Relaxed structures: Nb(110) on SrO(110) (rock salt structure)

The metal film is strained to fit the substrate, and the learned potential PET-MAD placed it. DFT then relaxed the substrate's upper half and the film's two nearest planes, with the rest of the film rigid.

The interface (60 Nb, 30 O and 30 Sr atoms), relaxed in r2SCAN+rVV10:
120
Lattice="-7.2695 0 0 -3.6347 -15.4208 0 0 0 27.9306" pbc="T T F"
Sr -7.271 -10.281 5.5
Sr -3.636 -10.281 5.5
Sr -7.271 -5.141 5.5
Sr -3.636 -5.141 5.5
Sr -3.636 -0.001 5.5
Sr -0.001 -0.001 5.5
O -7.27 -12.851 5.587
O -3.635 -12.851 5.587
O -7.27 -7.711 5.587
O -3.635 -7.711 5.587
O -7.27 -2.571 5.587
O -3.635 -2.571 5.587
O -9.088 -10.281 7.137
O -5.453 -10.281 7.137
O -5.453 -5.14 7.137
O -1.819 -5.14 7.137
O -5.453 0 7.137
O -1.819 0 7.137
Sr -9.088 -12.851 7.178
Sr -5.453 -12.851 7.178
Sr -5.453 -7.711 7.178
Sr -1.818 -7.711 7.178
Sr -5.453 -2.57 7.178
Sr -1.818 -2.57 7.178
O -7.269 -12.851 9.046
O -3.635 -12.851 9.046
Sr -7.269 -10.281 9.046
Sr -3.635 -10.281 9.046
O -7.27 -7.71 9.046
O -3.635 -7.71 9.046
Sr -7.27 -5.14 9.046
Sr -3.635 -5.14 9.046
O -7.269 -2.57 9.046
O -3.635 -2.57 9.046
Sr -3.635 0 9.046
Sr 0 0 9.046
O -9.114 -15.377 10.805
Sr -9.092 -12.843 10.823
O -9.071 -10.285 10.818
O -5.429 -10.315 10.8
O -5.476 -5.109 10.799
O -1.833 -5.14 10.818
Sr -1.811 -2.582 10.816
O -1.787 -0.049 10.805
Sr -5.333 -12.862 10.87
Sr -5.455 -7.712 10.883
Sr -1.82 -7.711 10.948
Sr -5.574 -2.563 10.869
Sr -3.633 -0.008 12.535
Sr -7.214 -10.519 12.554
Sr -3.628 -10.116 12.554
Sr -7.275 -5.308 12.556
Sr -3.692 -4.908 12.557
Sr -7.269 -0.004 12.622
O -3.392 -12.676 12.703
O -7.161 -7.954 12.702
O -3.755 -7.473 12.703
O -7.516 -2.75 12.703
O -6.612 -13.065 12.904
O -4.309 -2.366 12.908
Nb -3.237 -12.51 14.738
Nb -7.693 -2.916 14.736
Nb -5.951 -13.236 14.85
Nb -6.916 -8.089 14.753
Nb -4.01 -7.347 14.753
Nb -4.98 -2.197 14.849
Nb -8.417 -14.45 15.475
Nb -7.852 -11.273 15.507
Nb -5.074 -10.255 15.467
Nb -2.272 -9.307 15.455
Nb -8.658 -6.132 15.454
Nb -5.856 -5.186 15.47
Nb -3.079 -4.161 15.51
Nb -2.521 -0.983 15.476
Nb -0.017 -0.01 15.568
Nb -5.971 -14.88 17.65
Nb -5.315 -11.83 17.58
Nb -2.687 -10.824 17.644
Nb -4.533 -8.724 17.602
Nb -6.402 -6.718 17.605
Nb -8.25 -4.616 17.645
Nb -5.624 -3.61 17.577
Nb -4.968 -0.56 17.649
Nb -3.34 -13.858 17.658
Nb -7.946 -12.853 17.683
Nb -7.214 -9.741 17.656
Nb -1.833 -7.72 17.663
Nb -3.721 -5.7 17.655
Nb -2.992 -2.586 17.681
Nb -7.599 -1.58 17.661
Nb -8.256 -14.404 20.003
Nb -5.59 -13.376 20.003
Nb -2.925 -12.348 20.003
Nb -7.529 -11.32 20.003
Nb -4.864 -10.292 20.003
Nb -2.198 -9.264 20.003
Nb -6.802 -8.236 20.003
Nb -4.137 -7.208 20.003
Nb -1.471 -6.18 20.003
Nb -6.075 -5.151 20.003
Nb -3.41 -4.123 20.003
Nb -0.744 -3.095 20.003
Nb -5.348 -2.067 20.003
Nb -2.683 -1.039 20.003
Nb -0.017 -0.011 20.003
Nb -5.954 -14.918 22.333
Nb -3.288 -13.89 22.333
Nb -7.893 -12.862 22.333
Nb -5.227 -11.834 22.333
Nb -2.562 -10.806 22.333
Nb -7.165 -9.778 22.333
Nb -4.5 -8.75 22.333
Nb -1.835 -7.722 22.333
Nb -6.439 -6.694 22.333
Nb -3.773 -5.665 22.333
Nb -1.108 -4.637 22.333
Nb -5.712 -3.609 22.333
Nb -3.046 -2.581 22.333
Nb -0.381 -1.553 22.333
Nb -4.985 -0.525 22.333

The substrate's slab alone (30 O and 30 Sr atoms), relaxed in r2SCAN+rVV10:
60
Lattice="-7.2695 0 0 -3.6347 -15.4208 0 0 0 27.9306" pbc="T T F"
Sr -7.271 -10.281 5.5
Sr -3.636 -10.281 5.5
Sr -7.271 -5.141 5.5
Sr -3.636 -5.141 5.5
Sr -3.636 -0.001 5.5
Sr -0.001 -0.001 5.5
O -7.27 -12.851 5.587
O -3.635 -12.851 5.587
O -7.27 -7.711 5.587
O -3.635 -7.711 5.587
O -7.27 -2.571 5.587
O -3.635 -2.571 5.587
O -9.088 -10.281 7.137
O -5.453 -10.281 7.137
O -5.453 -5.14 7.137
O -1.819 -5.14 7.137
O -5.453 0 7.137
O -1.819 0 7.137
Sr -9.088 -12.851 7.178
Sr -5.453 -12.851 7.178
Sr -5.453 -7.711 7.178
Sr -1.818 -7.711 7.178
Sr -5.453 -2.57 7.178
Sr -1.818 -2.57 7.178
O -7.269 -12.851 9.046
O -3.635 -12.851 9.046
Sr -7.269 -10.281 9.046
Sr -3.635 -10.281 9.046
O -7.27 -7.71 9.046
O -3.635 -7.71 9.046
Sr -7.27 -5.14 9.046
Sr -3.635 -5.14 9.046
O -7.269 -2.57 9.046
O -3.635 -2.57 9.046
Sr -3.635 0 9.046
Sr 0 0 9.046
Sr -9.087 -12.849 10.914
Sr -5.452 -12.849 10.914
Sr -5.452 -7.709 10.914
Sr -1.818 -7.709 10.914
Sr -5.452 -2.569 10.914
Sr -1.818 -2.569 10.914
O -9.088 -10.279 10.954
O -5.453 -10.279 10.954
O -5.453 -5.139 10.954
O -1.818 -5.139 10.954
O -5.453 0.001 10.954
O -1.818 0.001 10.954
O -7.27 -12.848 12.504
O -3.635 -12.848 12.504
O -7.27 -7.708 12.504
O -3.635 -7.708 12.504
O -7.27 -2.568 12.504
O -3.635 -2.568 12.504
Sr -7.27 -15.418 12.591
Sr -3.636 -15.418 12.591
Sr -7.27 -10.278 12.591
Sr -3.636 -10.278 12.591
Sr -7.27 -5.138 12.591
Sr -3.635 -5.138 12.591

The strained film alone (60 Nb atoms), relaxed in r2SCAN+rVV10:
60
Lattice="-7.2695 0 0 -3.6347 -15.4208 0 0 0 27.9306" pbc="T T F"
Nb -8.438 -14.657 14.881
Nb -5.773 -13.629 14.881
Nb -3.107 -12.6 14.881
Nb -7.711 -11.572 14.881
Nb -5.046 -10.544 14.881
Nb -2.381 -9.516 14.881
Nb -6.984 -8.488 14.881
Nb -4.319 -7.46 14.881
Nb -1.654 -6.432 14.881
Nb -6.258 -5.404 14.881
Nb -3.592 -4.376 14.881
Nb -0.927 -3.348 14.881
Nb -5.531 -2.32 14.881
Nb -2.865 -1.292 14.881
Nb -0.2 -0.264 14.881
Nb -6.137 -15.171 17.165
Nb -3.471 -14.143 17.165
Nb -8.075 -13.115 17.165
Nb -5.41 -12.087 17.165
Nb -2.744 -11.059 17.165
Nb -7.348 -10.031 17.165
Nb -4.683 -9.003 17.165
Nb -2.018 -7.975 17.165
Nb -6.621 -6.946 17.165
Nb -3.956 -5.918 17.165
Nb -1.291 -4.89 17.165
Nb -5.895 -3.862 17.165
Nb -3.229 -2.834 17.165
Nb -0.564 -1.806 17.165
Nb -5.168 -0.778 17.165
Nb -8.438 -14.657 19.527
Nb -5.773 -13.629 19.527
Nb -3.107 -12.601 19.527
Nb -7.711 -11.573 19.527
Nb -5.046 -10.545 19.527
Nb -2.38 -9.517 19.527
Nb -6.984 -8.489 19.527
Nb -4.319 -7.46 19.527
Nb -1.653 -6.432 19.527
Nb -6.257 -5.404 19.527
Nb -3.592 -4.376 19.527
Nb -0.926 -3.348 19.527
Nb -5.53 -2.32 19.527
Nb -2.865 -1.292 19.527
Nb -0.199 -0.264 19.527
Nb -6.136 -15.171 21.858
Nb -3.471 -14.143 21.858
Nb -8.075 -13.115 21.858
Nb -5.409 -12.087 21.858
Nb -2.744 -11.059 21.858
Nb -7.348 -10.031 21.858
Nb -4.682 -9.003 21.858
Nb -2.017 -7.975 21.858
Nb -6.621 -6.946 21.858
Nb -3.955 -5.918 21.858
Nb -1.29 -4.89 21.858
Nb -5.894 -3.862 21.858
Nb -3.228 -2.834 21.858
Nb -0.563 -1.806 21.858
Nb -5.167 -0.778 21.858
